Relaxed structures from a DFT study of the etch step HCl(g) → Cl (on 2 Hf) + H (on 1 O) (HCl splitting its H-Cl bond, starting over Hf and O) on bare monoclinic HfO2(001)

They can include metastable forms and reference structures, such as a clean host or a free molecule. Learned potentials proposed many of the starting structures, and made any amorphous part.

A slab (ClHHf32O64), relaxed in r2SCAN+rVV10 with the first 24 atoms held:
98
Lattice="10.179 0 0 0 10.3684 0 0 0 25" pbc="T T F"
O 4.043 3.686 6
O 9.132 3.686 6
O 4.043 8.87 6
O 9.132 8.87 6
O 1.29 1.035 6.263
O 6.38 1.035 6.263
O 1.29 6.219 6.263
O 6.38 6.219 6.263
Hf 2.806 4.949 6.895
Hf 7.896 4.949 6.895
Hf 2.806 10.133 6.895
Hf 7.896 10.133 6.895
Hf 0.106 2.399 7.099
Hf 5.196 2.399 7.099
Hf 0.106 7.583 7.099
Hf 5.196 7.583 7.099
O 1.55 3.67 7.667
O 6.64 3.67 7.667
O 1.55 8.854 7.667
O 6.64 8.854 7.667
O 3.633 1.3 7.998
O 8.723 1.3 7.998
O 3.633 6.484 7.998
O 8.723 6.484 7.998
O 3.927 3.966 8.588
O 9.016 3.968 8.583
O 3.929 9.149 8.584
O 9.012 9.153 8.597
O 0.872 1.597 8.988
O 5.968 1.591 8.973
O 0.872 6.781 8.996
O 5.968 6.774 8.984
Hf 2.474 2.803 9.47
Hf 7.558 2.806 9.462
Hf 2.468 7.995 9.463
Hf 7.552 7.995 9.477
Hf 4.749 0.236 9.81
Hf 9.832 0.24 9.821
Hf 4.744 5.418 9.821
Hf 9.837 5.41 9.823
O 1.227 4.16 10.301
O 6.307 4.154 10.303
O 6.315 9.348 10.302
O 1.222 9.354 10.292
O 3.198 1.298 10.707
O 8.281 1.304 10.711
O 3.188 6.498 10.724
O 8.278 6.489 10.744
O 8.69 3.848 11.159
O 3.6 3.856 11.187
O 3.574 9.033 11.18
O 8.671 9.02 11.211
O 5.588 1.043 11.62
O 5.554 6.212 11.647
O 0.466 1.011 11.667
O 0.433 6.158 11.687
Hf 2.038 4.919 12.122
Hf 7.157 4.953 12.092
Hf 2.038 10.115 12.088
Hf 7.149 10.152 12.11
Hf 4.419 2.426 12.467
Hf 9.426 2.419 12.479
Hf 4.287 7.547 12.459
Hf 9.394 7.542 12.499
O 0.789 8.764 12.937
O 0.851 3.576 13.005
O 5.935 3.646 12.987
O 5.795 8.895 12.97
O 7.996 1.235 13.321
O 2.876 1.26 13.299
O 2.8 6.402 13.34
O 7.837 6.458 13.39
O 8.264 3.962 13.791
O 3.211 3.868 13.859
O 3.12 9.087 13.878
O 8.194 9.089 13.88
O 0.144 1.576 14.344
O 5.284 1.581 14.29
O 5.153 6.753 14.275
O 0.057 6.701 14.376
Hf 1.87 2.49 14.684
Hf 1.528 8.004 14.843
Hf 6.599 8.044 14.793
Hf 6.738 2.935 14.942
Hf 4.134 0.149 14.969
Hf 9.03 0.241 15.014
Hf 3.881 5.466 15.045
Hf 8.77 5.55 15.108
O 5.337 4.204 15.641
O 0.349 9.359 15.672
O 5.507 9.345 15.775
O 2.848 1.289 15.92
O 7.757 1.392 15.93
O 2.733 6.832 15.945
O 7.717 6.918 15.974
Cl 0.946 4.252 16.225
O 8.018 4.065 16.356
H 8.479 3.445 16.928
